Relaxed structures: Pm-3m NdCd(110) on C2/m Al2O3(100)

3 cells of NdCd(110) on 4 of Al2O3(100), with [1-10] along [001]; the film is strained by +3.8% and +1.2% in the plane and −2.1% along its normal. The learned potential PET-MAD placed the film on the substrate, for up to three pairs of terminations. DFT then relaxed up to 6 Å on each side of the interface, with the rest of the substrate held and the rest of the film rigid, and the same atoms of each slab alone.

The interface (64 Al, 15 Cd, 15 Nd and 96 O atoms), relaxed in r2SCAN+rVV10:
190
Lattice="0 5.6097 0 -11.6114 0 0 0 0 48" pbc="T T F"
O -10.16 1.139 6.72
O -7.257 1.139 6.72
O -4.354 1.139 6.72
O -1.451 1.139 6.72
O -10.161 4.311 6.744
O -7.258 4.311 6.744
O -4.355 4.311 6.744
O -1.452 4.311 6.744
Al -8.708 5.534 6.978
Al -5.805 5.534 6.978
Al -2.902 5.534 6.978
Al 0 5.534 6.978
Al -10.159 2.719 7.558
Al -7.256 2.719 7.558
Al -4.354 2.719 7.558
Al -1.451 2.719 7.558
O -8.708 2.703 8.573
O -5.805 2.703 8.573
O -2.902 2.703 8.573
O 0.001 2.703 8.573
O -8.708 5.559 8.797
O -5.805 5.559 8.797
O -2.902 5.559 8.797
O 0.001 5.559 8.797
Al -10.159 5.522 9.764
Al -7.256 5.522 9.764
Al -4.354 5.522 9.764
Al -1.451 5.522 9.764
Al -8.708 2.798 10.455
Al -5.805 2.798 10.455
Al -2.902 2.798 10.455
Al 0.001 2.798 10.455
O -10.159 3.965 10.547
O -7.256 3.965 10.547
O -4.354 3.965 10.547
O -1.451 3.965 10.547
O -10.159 1.454 10.653
O -7.256 1.454 10.653
O -4.353 1.454 10.653
O -1.451 1.454 10.653
O -8.709 2.636 12.401
O -5.806 2.636 12.401
O -2.903 2.636 12.401
O 0 2.636 12.401
O -8.709 0.106 12.529
O -5.806 0.106 12.529
O -2.903 0.106 12.529
O 0 0.106 12.529
Al -10.16 1.284 12.571
Al -7.257 1.284 12.571
Al -4.354 1.284 12.571
Al -1.451 1.284 12.571
Al -8.709 4.162 13.339
Al -5.806 4.162 13.339
Al -2.903 4.162 13.339
Al 0 4.162 13.339
O -10.16 4.113 14.32
O -7.257 4.113 14.32
O -4.354 4.113 14.32
O -1.451 4.113 14.32
O -10.16 1.406 14.429
O -7.257 1.406 14.429
O -4.354 1.406 14.429
O -1.451 1.406 14.429
Al -8.709 1.357 15.411
Al -5.806 1.357 15.411
Al -2.903 1.357 15.411
Al 0 1.357 15.411
Al -10.16 4.235 16.179
Al -7.257 4.235 16.179
Al -4.354 4.235 16.179
Al -1.451 4.235 16.179
O -8.709 5.413 16.221
O -5.806 5.413 16.221
O -2.903 5.413 16.221
O 0 5.413 16.221
O -8.709 2.883 16.349
O -5.806 2.883 16.349
O -2.903 2.883 16.349
O 0 2.883 16.349
O -10.16 4.061 18.102
O -7.257 4.061 18.102
O -4.354 4.061 18.102
O -1.451 4.061 18.102
O -10.16 1.531 18.231
O -7.257 1.531 18.231
O -4.354 1.531 18.231
O -1.451 1.531 18.231
Al -8.709 2.709 18.273
Al -5.806 2.709 18.273
Al -2.903 2.709 18.273
Al 0 2.709 18.273
Al -10.16 5.587 19.041
Al -7.257 5.587 19.041
Al -4.354 5.587 19.041
Al -1.451 5.587 19.041
O -8.709 5.538 20.022
O -5.806 5.538 20.022
O -2.903 5.538 20.022
O 0 5.538 20.022
O -8.709 2.831 20.131
O -5.806 2.831 20.131
O -2.903 2.831 20.131
O 0 2.831 20.131
Al -10.16 2.782 21.113
Al -7.257 2.782 21.113
Al -4.354 2.782 21.113
Al -1.451 2.782 21.113
Al -8.709 0.05 21.881
Al -5.806 0.05 21.881
Al -2.903 0.05 21.881
Al 0 0.05 21.881
O -10.16 1.228 21.923
O -7.257 1.228 21.923
O -4.354 1.228 21.923
O -1.451 1.228 21.923
O -10.16 4.308 22.051
O -7.257 4.308 22.051
O -4.354 4.308 22.051
O -1.451 4.308 22.051
O -11.606 5.49 23.83
O -8.715 5.488 23.825
O -5.809 5.479 23.802
O -2.897 5.481 23.806
O -5.809 2.939 23.91
O -2.897 2.938 23.917
O -11.607 2.935 23.96
O -8.715 2.936 23.952
Al -10.16 4.122 23.973
Al -7.256 4.118 23.964
Al -4.354 4.116 23.962
Al -1.452 4.119 23.967
Al -5.813 1.395 24.741
Al -11.602 1.394 24.822
Al -8.723 1.394 24.808
Al -2.89 1.395 24.754
O -4.356 1.363 25.716
O -10.158 1.368 25.839
O -7.245 1.365 25.76
O -1.464 1.366 25.785
O -10.158 4.237 25.832
O -7.239 4.231 25.809
O -4.357 4.227 25.806
O -1.469 4.233 25.815
Al -8.693 4.203 26.776
Al -5.799 4.204 26.796
Al -2.913 4.203 26.794
Al -0.012 4.203 26.774
Al -7.234 1.396 27.644
Al -4.358 1.395 27.572
O -5.763 0.103 27.749
Al -1.475 1.397 27.69
O -8.633 2.707 27.733
O -5.769 2.67 27.7
O -2.959 2.677 27.708
O -0.057 2.712 27.74
O -8.627 0.071 27.772
O -2.966 0.096 27.756
O -0.061 0.069 27.776
Al -10.157 1.403 27.802
Nd -8.202 4.276 30.058
Nd -4.239 4.293 30.068
Nd -0.331 4.275 30.057
Cd -2.3 1.481 30.548
Cd -10.058 1.47 30.554
Cd -6.219 1.481 30.551
Cd -10.063 4.243 32.716
Cd -6.193 4.246 32.69
Cd -2.327 4.244 32.695
Nd -8.119 1.44 33.019
Nd -4.26 1.441 32.986
Nd -0.397 1.44 33.02
Cd -10.065 1.441 35.55
Cd -6.195 1.441 35.55
Cd -2.324 1.441 35.55
Nd -8.13 4.246 35.55
Nd -4.259 4.246 35.55
Nd -0.389 4.246 35.55
Nd -8.134 1.439 38.239
Nd -4.264 1.439 38.239
Nd -0.393 1.439 38.239
Cd -10.061 4.25 38.417
Cd -6.191 4.25 38.417
Cd -2.321 4.25 38.417
Cd -10.062 1.442 40.924
Cd -6.192 1.442 40.924
Cd -2.321 1.442 40.924
Nd -8.132 4.243 41.064
Nd -4.261 4.243 41.064
Nd -0.391 4.243 41.064

The strained slab of Pm-3m NdCd(110) alone (15 Cd and 15 Nd atoms), relaxed in r2SCAN+rVV10:
30
Lattice="0 5.6097 0 -11.6114 0 0 0 0 25.6" pbc="T T F"
Cd -10.056 1.409 7.554
Cd -6.185 1.409 7.554
Cd -2.315 1.409 7.554
Nd -8.121 4.213 7.59
Nd -4.25 4.213 7.59
Nd -0.38 4.213 7.59
Cd -10.056 4.212 10.14
Cd -6.185 4.212 10.14
Cd -2.315 4.212 10.14
Nd -8.121 1.407 10.158
Nd -4.25 1.407 10.158
Nd -0.38 1.407 10.158
Cd -10.056 1.408 12.797
Cd -6.185 1.408 12.797
Cd -2.315 1.408 12.797
Nd -8.12 4.212 12.797
Nd -4.25 4.212 12.797
Nd -0.38 4.212 12.797
Nd -8.125 1.405 15.486
Nd -4.254 1.405 15.486
Nd -0.384 1.405 15.486
Cd -10.052 4.216 15.664
Cd -6.182 4.216 15.664
Cd -2.311 4.216 15.664
Cd -10.053 1.408 18.171
Cd -6.182 1.408 18.171
Cd -2.312 1.408 18.171
Nd -8.122 4.209 18.311
Nd -4.252 4.209 18.311
Nd -0.381 4.209 18.311
